Relaxed structures: Fm-3m MgS(100) on Fm-3m LiF(100)

5 cells of MgS(100) on 8 of LiF(100), with [031] along [001]; the film is strained by −3.1% and −3.1% in the plane and +2.2% along its normal. The learned potential PET-MAD placed the film on the substrate, for up to three pairs of terminations. DFT then relaxed up to 6 Å on each side of the interface, with the rest of the substrate held and the rest of the film rigid, and the same atoms of each slab alone.

The interface (72 F, 72 Li, 35 Mg and 35 S atoms), relaxed in r2SCAN+rVV10:
214
Lattice="5.6093 5.6093 0 -5.6093 5.6093 0 0 0 48" pbc="T T F"
F -1.398 1.402 6.607
F -4.202 4.207 6.607
F -1.398 4.207 6.607
F 1.407 4.207 6.607
F -4.202 7.011 6.607
F -1.398 7.011 6.607
F 1.407 7.011 6.607
F -1.398 9.816 6.607
Li -2.803 2.803 6.689
Li 0.002 2.803 6.689
Li -5.608 5.607 6.689
Li -2.803 5.607 6.689
Li 0.002 5.607 6.689
Li 2.806 5.607 6.689
Li -2.803 8.412 6.689
Li 0.002 8.412 6.689
Li -1.398 1.404 8.623
F -2.802 2.804 8.634
F 0.003 2.804 8.634
Li -4.203 4.209 8.623
Li -1.398 4.209 8.623
Li 1.407 4.209 8.623
F -5.607 5.609 8.634
F -2.802 5.609 8.634
F 0.003 5.609 8.634
F 2.807 5.609 8.634
Li -4.203 7.013 8.623
Li -1.398 7.013 8.623
Li 1.407 7.013 8.623
F -2.802 8.413 8.634
F 0.003 8.413 8.634
Li -1.398 9.818 8.623
Li 0 0 10.623
F -1.402 1.402 10.623
F 1.402 1.402 10.623
Li -2.805 2.805 10.623
Li 0 2.805 10.623
Li 2.805 2.805 10.623
F -4.207 4.207 10.623
F -1.402 4.207 10.623
F 1.402 4.207 10.623
F 4.207 4.207 10.623
Li -2.805 5.609 10.623
Li 0 5.609 10.623
Li 2.805 5.609 10.623
F -1.402 7.012 10.623
F 1.402 7.012 10.623
Li 0 8.414 10.623
F 0 0 12.606
Li -1.402 1.402 12.606
Li 1.402 1.402 12.606
F -2.805 2.805 12.606
F 0 2.805 12.606
F 2.805 2.805 12.606
Li -4.207 4.207 12.606
Li -1.402 4.207 12.606
Li 1.402 4.207 12.606
Li 4.207 4.207 12.606
F -2.805 5.609 12.606
F 0 5.609 12.606
F 2.805 5.609 12.606
Li -1.402 7.012 12.606
Li 1.402 7.012 12.606
F 0 8.414 12.606
Li 0 0 14.589
F -1.402 1.402 14.589
F 1.402 1.402 14.589
Li -2.805 2.805 14.589
Li 0 2.805 14.589
Li 2.805 2.805 14.589
F -4.207 4.207 14.589
F -1.402 4.207 14.589
F 1.402 4.207 14.589
F 4.207 4.207 14.589
Li -2.805 5.609 14.589
Li 0 5.609 14.589
Li 2.805 5.609 14.589
F -1.402 7.012 14.589
F 1.402 7.012 14.589
Li 0 8.414 14.589
F 0 0 16.572
Li -1.402 1.402 16.572
Li 1.402 1.402 16.572
F -2.805 2.805 16.572
F 0 2.805 16.572
F 2.805 2.805 16.572
Li -4.207 4.207 16.572
Li -1.402 4.207 16.572
Li 1.402 4.207 16.572
Li 4.207 4.207 16.572
F -2.805 5.609 16.572
F 0 5.609 16.572
F 2.805 5.609 16.572
Li -1.402 7.012 16.572
Li 1.402 7.012 16.572
F 0 8.414 16.572
F -1.407 1.416 18.549
F -1.398 9.805 18.548
Li 0.005 0.008 18.556
Li 0.003 2.804 18.566
Li 2.799 2.807 18.565
F -4.196 4.212 18.564
F -1.405 4.22 18.556
F 1.39 4.203 18.567
Li -2.812 5.615 18.556
Li 0.007 5.604 18.555
Li 2.797 5.604 18.557
F -4.194 7.018 18.566
F -1.398 7 18.556
F 1.392 7.008 18.565
Li 0.01 8.414 18.562
Li 2.794 8.415 18.563
F 0.02 0.021 20.485
Li -1.415 1.424 20.519
Li -1.417 4.225 20.492
F 2.784 5.593 20.488
Li -1.387 6.996 20.489
Li -1.393 9.801 20.515
F -2.8 2.848 20.56
F -0.033 2.843 20.567
Li -4.192 4.23 20.576
Li 1.374 4.196 20.599
F -2.748 5.623 20.637
F -0.056 5.599 20.642
Li -4.182 7.026 20.595
Li 1.388 6.992 20.582
F -2.771 8.379 20.567
F -0.002 8.374 20.559
F 4.231 4.233 22.401
Li 2.85 5.574 22.413
Li 5.563 5.648 22.405
F 4.184 6.995 22.408
F 1.407 1.443 22.528
F 1.399 4.165 22.536
F -4.266 4.267 22.5
F 1.465 6.957 22.507
Li -0.035 2.723 22.617
Li 2.847 2.884 22.611
Li 2.737 8.35 22.583
Li 0.065 8.492 22.568
Li -2.959 5.616 22.826
Li 0.153 5.608 22.836
F -1.616 4.109 23.181
F -1.184 7.141 23.18
Mg -1.898 3.965 25.278
Mg -0.893 7.305 25.274
S -0.8 1.688 25.435
S 3.622 3.977 25.434
S 1.409 8.44 25.38
S 0.335 5.096 25.452
S -3.126 6.176 25.452
Mg 1.41 2.833 25.71
Mg 2.538 6.236 25.708
Mg 0.283 10.647 25.71
Mg -0.839 1.731 28.121
S -1.96 3.944 28.102
Mg 3.66 3.934 28.121
Mg 0.254 5.092 28.104
Mg -3.043 6.182 28.103
S -0.828 7.33 28.102
Mg 1.41 8.441 28.087
S 1.411 2.833 28.188
S 2.535 6.191 28.186
S 0.287 10.692 28.187
S -0.833 1.711 30.786
Mg 1.411 2.833 30.786
Mg -1.955 3.955 30.786
S 3.655 3.955 30.786
S 0.289 5.077 30.786
S -3.077 6.199 30.786
Mg 2.533 6.199 30.786
Mg -0.833 7.321 30.786
S 1.411 8.443 30.786
Mg 0.289 10.686 30.786
Mg -0.833 1.711 33.433
S 1.411 2.833 33.433
S -1.955 3.955 33.433
Mg 3.655 3.955 33.433
Mg 0.289 5.077 33.433
Mg -3.077 6.199 33.433
S 2.533 6.199 33.433
S -0.833 7.321 33.433
Mg 1.411 8.443 33.433
S 0.289 10.686 33.433
S -0.833 1.711 36.079
Mg 1.411 2.833 36.079
Mg -1.955 3.955 36.079
S 3.655 3.955 36.079
S 0.289 5.077 36.079
S -3.077 6.199 36.079
Mg 2.533 6.199 36.079
Mg -0.833 7.321 36.079
S 1.411 8.443 36.079
Mg 0.289 10.686 36.079
S 1.41 2.832 38.691
S -1.956 3.954 38.691
S 2.531 6.197 38.691
S -0.834 7.319 38.691
S 0.288 10.685 38.691
Mg -0.834 1.711 38.784
Mg 3.653 3.955 38.784
Mg 0.287 5.076 38.784
Mg -3.078 6.198 38.784
Mg 1.409 8.442 38.784
Mg 1.409 2.833 41.235
Mg -1.957 3.954 41.235
Mg 2.53 6.198 41.235
Mg -0.835 7.32 41.235
Mg 0.287 10.686 41.235
S -0.834 1.709 41.437
S 3.654 3.953 41.437
S 0.288 5.075 41.437
S -3.077 6.197 41.437
S 1.41 8.44 41.437

The strained slab of Fm-3m MgS(100) alone (35 Mg and 35 S atoms), relaxed in r2SCAN+rVV10:
70
Lattice="5.6093 5.6093 0 -5.6093 5.6093 0 0 0 30.24" pbc="T T F"
S -0.832 1.713 7.102
S 3.655 3.957 7.102
S 0.29 5.078 7.102
S -3.076 6.2 7.102
S 1.412 8.444 7.102
Mg 1.412 2.835 7.308
Mg -1.954 3.957 7.308
Mg 2.533 6.2 7.308
Mg -0.832 7.322 7.308
Mg 0.29 10.688 7.308
Mg -0.831 1.714 9.775
S 1.413 2.836 9.846
S -1.952 3.958 9.846
Mg 3.657 3.958 9.775
Mg 0.291 5.08 9.775
Mg -3.074 6.202 9.775
S 2.535 6.202 9.846
S -0.831 7.324 9.846
Mg 1.413 8.445 9.775
S 0.291 10.689 9.846
S -0.828 1.717 12.473
Mg 1.416 2.838 12.473
Mg -1.95 3.96 12.473
S 3.659 3.96 12.473
S 0.294 5.082 12.473
S -3.072 6.204 12.473
Mg 2.537 6.204 12.473
Mg -0.828 7.326 12.473
S 1.416 8.448 12.473
Mg 0.294 10.691 12.473
Mg -0.828 1.717 15.12
S 1.416 2.838 15.12
S -1.95 3.96 15.12
Mg 3.659 3.96 15.12
Mg 0.294 5.082 15.12
Mg -3.072 6.204 15.12
S 2.537 6.204 15.12
S -0.828 7.326 15.12
Mg 1.416 8.448 15.12
S 0.294 10.691 15.12
S -0.828 1.717 17.766
Mg 1.416 2.838 17.766
Mg -1.95 3.96 17.766
S 3.659 3.96 17.766
S 0.294 5.082 17.766
S -3.072 6.204 17.766
Mg 2.537 6.204 17.766
Mg -0.828 7.326 17.766
S 1.416 8.448 17.766
Mg 0.294 10.691 17.766
S 1.414 2.837 20.377
S -1.951 3.959 20.377
S 2.536 6.203 20.377
S -0.829 7.325 20.377
S 0.293 10.69 20.377
Mg -0.83 1.716 20.471
Mg 3.658 3.96 20.471
Mg 0.292 5.082 20.471
Mg -3.073 6.204 20.471
Mg 1.414 8.447 20.471
Mg 1.413 2.838 22.922
Mg -1.952 3.96 22.922
Mg 2.535 6.204 22.922
Mg -0.83 7.325 22.922
Mg 0.292 10.691 22.922
S -0.829 1.714 23.124
S 3.659 3.958 23.124
S 0.293 5.08 23.124
S -3.073 6.202 23.124
S 1.415 8.446 23.124
